Relaxed surfaces of Hf2AlN (P63/mmc)

Miller indices refer to the conventional cell with roughly a = 3.2 Å, c = 14.2 Å. A slab's termination, or an adsorbate's site, needn't be the most stable one. Unless it was free, the lattice is the bulk crystal's, which may come from another functional.

A (10-10) slab (8 Al, 16 Hf and 8 N atoms), relaxed in PBEsol:
32
Lattice="3.1696 0 0 0 14.17 0 0 0 26.8947" pbc="T T F"
Al 1.585 3.543 7.833
Hf 0 1.22 8.549
Hf 0 5.865 8.549
N 1.585 7.182 9.254
N 1.585 14.073 9.254
Al 0 3.543 10.299
Hf 0 8.321 10.269
Hf 0 12.934 10.269
Hf 1.585 1.271 11.165
Hf 1.585 5.814 11.165
Al 1.585 10.628 11.219
N 0 7.111 12.066
N 0 14.144 12.066
Al 1.585 3.543 12.972
Hf 1.585 8.342 13.026
Hf 1.585 12.913 13.026
Hf 0 1.257 13.868
Hf 0 5.828 13.868
Al 0 10.628 13.923
N 1.585 0.026 14.829
N 1.585 7.059 14.829
Al 0 3.543 15.676
Hf 0 8.356 15.729
Hf 0 12.899 15.729
Hf 1.585 1.236 16.626
Hf 1.585 5.849 16.626
Al 1.585 10.628 16.596
N 0 0.097 17.64
N 0 6.988 17.64
Hf 1.585 8.305 18.346
Hf 1.585 12.95 18.346
Al 0 10.628 19.062

A (10-11) slab (16 Al, 32 Hf and 16 N atoms), relaxed in PBEsol:
64
Lattice="3.1696 0 0 0 28.8669 0 0 0 25.7793" pbc="T T F"
N 0 7.152 7.733
Al 1.585 3.113 8.063
Al 0 17.64 8.098
Hf 0 0.72 8.282
Hf 1.585 15.241 8.32
Hf 1.585 8.063 8.595
Hf 0 22.471 8.743
N 1.585 28.166 8.743
N 0 13.817 8.756
Hf 0 5.464 8.904
Hf 1.585 19.904 9.108
Hf 1.585 12.51 9.531
Hf 0 26.875 9.542
N 1.585 6.471 10.101
Al 0 10.115 10.064
Al 1.585 24.475 10.139
N 0 20.925 10.261
Al 0 2.751 10.428
Al 1.585 17.246 10.487
Hf 1.585 0.344 10.844
Hf 0 14.825 10.886
Hf 0 7.489 11.327
Hf 1.585 21.925 11.424
N 1.585 13.371 11.527
N 0 27.767 11.519
Hf 1.585 4.841 11.655
Hf 0 19.306 11.773
Hf 0 11.98 12.234
Hf 1.585 26.4 12.269
Al 1.585 9.552 12.661
Al 0 23.99 12.743
N 0 5.895 12.812
Al 1.585 2.266 13.036
N 1.585 20.362 12.967
Al 0 16.705 13.119
Hf 1.585 14.277 13.546
Hf 0 28.724 13.51
Hf 1.585 6.951 14.006
Hf 0 21.416 14.125
N 0 12.886 14.252
N 1.585 27.356 14.261
Hf 0 4.332 14.356
Hf 1.585 18.768 14.452
Hf 1.585 11.432 14.893
Hf 0 25.913 14.936
Al 0 9.011 15.293
Al 1.585 23.505 15.351
N 1.585 5.332 15.518
Al 0 1.782 15.641
Al 1.585 16.142 15.715
N 0 19.786 15.678
Hf 0 13.747 16.249
Hf 1.585 28.249 16.237
Hf 0 6.353 16.671
Hf 1.585 20.792 16.876
Hf 1.585 3.785 17.037
N 1.585 12.44 17.023
N 0 26.958 17.036
Hf 0 18.193 17.184
Hf 0 11.015 17.459
Hf 1.585 25.537 17.498
Al 1.585 8.616 17.681
Al 0 23.144 17.716
N 1.585 19.105 18.046

A (20-21) slab (16 Al, 32 Hf and 16 N atoms), relaxed in PBEsol with the first 28 atoms held:
64
Lattice="3.1696 0 0 1.5848 28.4726 0 0 0 27.7579" pbc="T T F"
Hf 1.585 19.458 11.598
Al 1.585 2.909 11.834
N 3.17 13.575 11.948
Al 1.585 24.241 12.061
Hf 1.585 7.691 12.297
Hf 3.17 0.551 12.525
N 3.17 20.627 12.631
Hf 1.585 12.23 12.737
Hf 3.17 5.09 12.964
Al 1.585 17.013 13.2
N 3.17 27.679 13.314
Al 3.17 9.872 13.428
Hf 1.585 21.795 13.663
Hf 3.17 14.655 13.891
N 1.585 6.258 13.997
Hf 1.585 26.334 14.103
Hf 3.17 19.194 14.33
Al 3.17 2.644 14.566
N 1.585 13.31 14.68
Al 3.17 23.976 14.794
Hf 3.17 7.427 15.029
Hf 1.585 0.286 15.257
N 1.585 20.362 15.363
Hf 3.17 11.965 15.469
Hf 1.585 4.825 15.696
Al 3.17 16.748 15.932
N 1.585 27.414 16.046
Al 1.585 9.608 16.16
Hf 3.17 5.651 7.707
Al 1.585 17.515 8.054
N 1.585 6.894 8.447
Hf 3.17 15.144 8.557
Hf 3.17 19.75 8.992
N 1.585 13.77 9.134
Al 3.17 3.079 9.259
Hf 3.17 7.936 9.563
N 1.585 20.987 9.822
Hf 1.585 0.76 9.901
Hf 3.17 12.535 10.025
Hf 1.585 5.355 10.228
Al 3.17 17.28 10.518
N 1.585 27.859 10.488
Al 1.585 10.141 10.727
Hf 3.17 22.022 10.94
Hf 1.585 14.938 11.176
N 3.17 6.548 11.267
Hf 3.17 26.634 11.381
Hf 3.17 21.552 16.38
Hf 1.585 14.358 16.607
N 3.17 5.938 16.778
Hf 3.17 26.049 16.817
Hf 1.585 18.972 17.049
Al 1.585 2.341 17.19
N 3.17 13.128 17.507
Al 1.585 23.714 17.472
Hf 1.585 7.127 17.639
Hf 1.585 28.433 17.964
Hf 1.585 11.757 18.088
N 3.17 20.013 18.16
Al 3.17 9.371 18.599
N 3.17 27.215 18.873
Hf 1.585 21.249 18.992
Hf 1.585 25.839 19.437
Al 3.17 23.473 19.948

A (10-12) slab (10 Al, 20 Hf and 10 N atoms), relaxed in PBEsol with the first 14 atoms held:
40
Lattice="3.1696 0 0 0 15.1963 0 0 0 26.9741" pbc="T T F"
N 0 4.623 11.369
N 1.585 12.221 11.369
Al 1.585 8.257 11.795
Hf 0 10.714 11.766
Hf 0 2.785 12.619
Hf 1.585 5.47 12.678
Hf 1.585 12.738 13.531
Al 0 15.194 13.502
N 1.585 3.632 13.928
N 0 11.23 13.928
Hf 1.585 9.722 14.325
Al 0 7.265 14.355
Hf 1.585 1.793 15.179
Hf 0 4.478 15.238
Hf 0 4.867 7.532
Hf 1.585 7.413 7.576
Al 0 1.917 8.467
Hf 1.585 14.67 8.515
N 0 13.182 8.699
N 1.585 5.621 8.832
Hf 1.585 11.756 9.226
Al 0 9.223 9.293
Hf 1.585 3.786 10.048
Hf 0 6.46 10.119
Al 1.585 1.004 10.956
Hf 0 13.74 10.979
Hf 0 11.745 16.042
Al 1.585 14.217 16.103
N 0 2.622 16.528
N 1.585 10.271 16.476
Al 1.585 6.325 16.812
Hf 0 8.74 16.878
Hf 1.585 3.474 17.846
Hf 0 0.859 17.95
Al 0 13.22 18.47
Hf 1.585 10.77 18.6
N 1.585 1.731 18.85
Al 0 5.559 19.115
N 0 9.372 19.151
Hf 1.585 7.9 19.329
